Relaxed structures: GaAs/In0.4375Ga0.5625As0.9375P0.0625 on GaAs(001)

Each layer is strained to the substrate's lattice, and an alloy is one quasirandom cell.

A superlattice of the two layers (As47Ga36In12P), relaxed in r2SCAN:
96
Lattice="7.9917 0 0 0 7.9917 0 0 0 34.9477" pbc="T T T"
Ga 3.992 4.03 0.75
Ga 0.004 7.951 0.71
Ga 3.993 7.951 0.741
Ga 0.004 4.036 0.752
As 5.994 4.021 2.15
As 1.992 7.965 2.14
As 6.001 7.963 2.133
As 1.999 4.019 2.157
Ga 1.997 1.994 3.528
Ga 5.996 1.994 3.522
Ga 1.998 5.996 3.575
Ga 5.995 5.996 3.572
As -0.001 1.996 4.939
As 3.998 1.995 4.938
As 0 5.994 4.97
As 3.997 5.996 4.97
Ga 0 0.006 6.358
Ga 3.997 0.006 6.36
Ga 0 3.989 6.357
Ga 3.997 3.989 6.359
As 1.997 0.003 7.762
As 5.996 0.003 7.763
As 1.996 3.993 7.766
As 5.997 3.993 7.766
Ga 1.995 1.995 9.17
Ga 5.998 1.995 9.169
Ga 1.996 5.996 9.17
Ga 5.998 5.996 9.17
As 0 1.989 10.579
As 3.997 1.997 10.561
As 0 6.003 10.587
As 3.997 5.996 10.57
Ga 0 0.007 12.011
Ga 3.997 0.007 11.969
Ga 0 3.991 11.971
Ga 3.997 3.991 11.963
As 2.021 0.013 13.399
As 5.972 0.013 13.402
As 2.003 3.986 13.366
As 5.991 3.985 13.37
Ga 2.019 2.015 14.813
Ga 5.976 2.014 14.819
Ga 2.017 5.981 14.765
Ga 5.978 5.981 14.769
As 0.003 5.991 16.112
As 0.005 1.994 16.181
As 3.995 5.926 16.189
As 3.994 2.085 16.263
Ga 3.993 4.043 17.723
In 0.006 4.025 17.774
In 0.005 7.955 17.778
In 3.993 7.967 17.779
As 2.118 4.084 19.27
As 5.877 4.077 19.253
As 2 7.898 19.413
As 5.994 7.907 19.396
Ga 2.042 5.948 20.839
Ga 5.958 5.947 20.801
In 2.05 2.038 20.857
In 5.942 2.04 20.85
As 7.974 5.881 22.18
As 4.022 5.981 22.304
As 7.989 2.105 22.398
As 3.999 1.988 22.545
Ga 4.012 4.054 23.819
Ga 7.967 4.055 23.792
Ga 4.018 7.914 23.828
In 7.963 7.93 23.79
As 1.986 4.111 25.163
As 5.997 4.028 25.253
As 2.088 7.873 25.273
As 5.897 7.977 25.367
In 2.034 2.033 26.701
Ga 5.949 2.043 26.709
Ga 1.986 5.954 26.73
Ga 6.007 5.965 26.738
P 0.003 5.983 28.011
As 7.892 1.992 28.148
As 3.995 5.89 28.137
As 4.086 2.115 28.284
Ga 4.016 4.064 29.737
In 7.976 4.081 29.661
In 4.015 7.945 29.711
In 7.972 7.89 29.655
As 2.073 4.097 31.199
As 5.922 4.12 31.238
As 1.981 7.892 31.288
As 6.011 7.874 31.329
In 2.003 2.022 32.746
In 5.991 2.024 32.752
Ga 2.012 5.971 32.758
Ga 5.98 5.972 32.804
As 0.011 5.968 34.194
As 3.985 5.986 34.221
As 0.003 2.017 34.365
As 3.995 1.999 34.377
